Relaxed structures: Al3Sc(111) on AlF3(01−12) (rhombohedral trifluoride structure)

The metal film is strained to fit the substrate, and the learned potential PET-MAD placed it. DFT then relaxed the substrate's upper half and the film's two nearest planes, with the rest of the film rigid.

The substrate's slab alone (36 Al and 108 F atoms), relaxed in r2SCAN+rVV10:
144
Lattice="0 10.0044 0 -14.4046 -5.0022 0 0 0 30.6528" pbc="T T F"
F -11.52 -2.803 5.5
F -11.52 2.199 5.5
F -6.719 2.199 5.5
F -1.917 2.199 5.5
F -6.719 7.201 5.5
F -1.917 7.201 5.5
F -13.115 -4.373 6.813
F -13.115 0.629 6.813
F -8.313 0.629 6.813
F -3.512 0.629 6.813
F -8.313 5.631 6.813
F -3.512 5.631 6.813
F -13.511 -1.829 6.856
F -8.71 -1.829 6.856
F -13.511 3.173 6.856
F -8.71 3.173 6.856
F -3.908 3.173 6.856
F -3.908 8.175 6.856
Al -12.036 -2.903 7.082
Al -12.036 2.099 7.082
Al -7.235 2.1 7.082
Al -2.433 2.1 7.082
Al -7.235 7.102 7.082
Al -2.433 7.102 7.082
Al -14.403 -0.418 7.382
Al -9.601 -0.418 7.382
Al -4.8 -0.418 7.382
Al -14.403 4.584 7.382
Al -9.601 4.584 7.382
Al -4.8 4.584 7.382
F -10.636 0.99 7.54
F -5.834 0.99 7.54
F -1.033 0.99 7.54
F -10.636 5.992 7.54
F -5.834 5.992 7.54
F -1.033 5.992 7.54
F -11.048 -1.407 7.564
F -6.246 -1.407 7.564
F -11.048 3.596 7.564
F -6.246 3.596 7.564
F -1.445 3.596 7.564
F -1.445 8.598 7.564
F -12.464 -2.998 8.924
F -12.464 2.004 8.924
F -7.662 2.004 8.924
F -2.861 2.004 8.924
F -7.662 7.006 8.924
F -2.861 7.006 8.924
F -13.858 -0.488 9.027
F -9.056 -0.488 9.027
F -4.255 -0.488 9.027
F -13.858 4.514 9.027
F -9.056 4.514 9.027
F -4.255 4.514 9.027
F -10.561 -2.074 10.357
F -11.046 0.427 10.357
F -6.245 0.427 10.357
F -1.443 0.427 10.357
F -10.561 2.928 10.357
F -5.759 2.929 10.357
F -0.957 2.929 10.357
F -11.046 5.43 10.357
F -6.245 5.43 10.357
F -1.443 5.43 10.357
F -5.759 7.931 10.357
F -0.957 7.931 10.357
Al -12.004 -3.091 10.707
Al -9.603 -0.59 10.707
Al -4.801 -0.59 10.707
Al -12.004 1.911 10.707
Al -7.202 1.911 10.707
Al -2.401 1.911 10.707
Al -9.603 4.412 10.707
Al -4.801 4.412 10.707
Al 0 4.412 10.707
Al -7.202 6.913 10.707
Al -2.401 6.913 10.707
Al 0 9.414 10.707
F -13.439 -4.107 11.068
F -12.961 -1.619 11.068
F -8.159 -1.619 11.068
F -13.439 0.896 11.068
F -8.637 0.896 11.068
F -3.836 0.896 11.068
F -12.961 3.383 11.068
F -8.159 3.383 11.068
F -3.357 3.383 11.068
F -8.637 5.898 11.068
F -3.836 5.898 11.068
F -3.357 8.385 11.068
F -11.446 -3.194 12.387
F -11.446 1.808 12.387
F -6.645 1.808 12.387
F -1.843 1.808 12.387
F -6.645 6.811 12.387
F -1.843 6.811 12.387
F -10.06 -0.684 12.489
F -5.258 -0.684 12.489
F -10.06 4.318 12.489
F -5.258 4.318 12.489
F -0.457 4.318 12.489
F -0.457 9.321 12.489
F -13.44 -2.275 13.85
F -8.639 -2.275 13.85
F -13.44 2.727 13.85
F -8.639 2.727 13.85
F -3.837 2.727 13.85
F -3.837 7.729 13.85
F -13.029 0.33 13.872
F -8.228 0.33 13.872
F -3.426 0.33 13.872
F -13.029 5.332 13.872
F -8.228 5.332 13.872
F -3.426 5.332 13.872
Al -11.994 -3.264 14.03
Al -11.994 1.738 14.03
Al -7.192 1.738 14.03
Al -2.39 1.738 14.03
Al -7.192 6.74 14.03
Al -2.39 6.74 14.03
Al -9.627 -0.78 14.332
Al -4.826 -0.78 14.332
Al -9.627 4.222 14.332
Al -4.826 4.222 14.332
Al -0.024 4.222 14.332
Al -0.024 9.225 14.332
F -11.102 -1.855 14.559
F -6.3 -1.855 14.559
F -10.708 0.689 14.601
F -5.907 0.689 14.601
F -1.105 0.689 14.601
F -11.102 3.147 14.559
F -6.3 3.147 14.559
F -1.499 3.147 14.559
F -10.708 5.692 14.601
F -5.907 5.692 14.601
F -1.105 5.692 14.601
F -1.499 8.15 14.559
F -13.913 -0.878 15.913
F -9.111 -0.878 15.913
F -4.309 -0.878 15.913
F -13.913 4.124 15.913
F -9.111 4.124 15.913
F -4.309 4.124 15.913

The strained film alone (60 Al and 20 Sc atoms), relaxed in r2SCAN+rVV10:
80
Lattice="0 10.0044 0 -14.4046 -5.0022 0 0 0 30.6528" pbc="T T F"
Al -11.925 -3.427 18.038
Al -13.388 -0.884 18.035
Al -7.626 -0.884 18.035
Al -11.969 1.576 18.036
Al -9.044 1.575 18.038
Al -6.207 1.576 18.036
Al -3.282 1.575 18.038
Al -0.445 1.576 18.036
Al -10.507 4.118 18.035
Al -4.745 4.118 18.035
Al -9.088 6.578 18.036
Al -6.163 6.577 18.038
Al -3.326 6.578 18.036
Al -0.401 6.577 18.038
Al -1.864 9.12 18.035
Sc -10.507 -0.913 18.182
Sc -4.745 -0.913 18.182
Sc -13.387 4.09 18.182
Sc -7.626 4.09 18.182
Sc -1.864 4.09 18.182
Sc -13.388 -2.58 20.528
Al -10.506 -2.612 20.479
Sc -7.626 -2.58 20.528
Al -11.977 -0.061 20.477
Al -9.038 -0.062 20.478
Al -6.216 -0.061 20.477
Al -3.276 -0.063 20.478
Al -0.454 -0.061 20.477
Al -13.387 2.39 20.479
Sc -10.507 2.422 20.528
Al -7.625 2.39 20.479
Sc -4.745 2.423 20.528
Al -1.864 2.39 20.479
Al -11.918 4.94 20.478
Al -9.096 4.941 20.477
Al -6.157 4.94 20.478
Al -3.335 4.941 20.477
Al -0.395 4.94 20.478
Al -4.745 7.392 20.479
Sc -1.864 7.425 20.528
Al -13.389 -4.25 22.877
Al -11.949 -1.749 22.877
Al -9.068 -1.749 22.877
Al -6.187 -1.749 22.877
Sc -13.389 0.752 22.877
Al -10.508 0.753 22.877
Sc -7.627 0.752 22.877
Al -4.746 0.752 22.877
Sc -1.865 0.752 22.877
Al -11.949 3.254 22.877
Al -9.068 3.254 22.877
Al -6.187 3.254 22.877
Al -3.306 3.254 22.877
Al -0.425 3.254 22.877
Sc -10.508 5.755 22.877
Al -7.627 5.755 22.877
Sc -4.746 5.755 22.877
Al -1.865 5.755 22.877
Al -3.306 8.256 22.877
Al -0.425 8.256 22.877
Al -11.949 -3.416 25.233
Al -13.389 -0.915 25.233
Sc -10.508 -0.915 25.233
Al -7.627 -0.915 25.233
Sc -4.746 -0.915 25.233
Al -11.949 1.586 25.233
Al -9.068 1.586 25.233
Al -6.187 1.586 25.233
Al -3.306 1.586 25.233
Al -0.425 1.586 25.233
Sc -13.389 4.087 25.233
Al -10.508 4.087 25.233
Sc -7.627 4.087 25.233
Al -4.746 4.087 25.233
Sc -1.865 4.087 25.233
Al -9.068 6.588 25.233
Al -6.187 6.588 25.233
Al -3.306 6.588 25.233
Al -0.425 6.588 25.233
Al -1.865 9.09 25.233
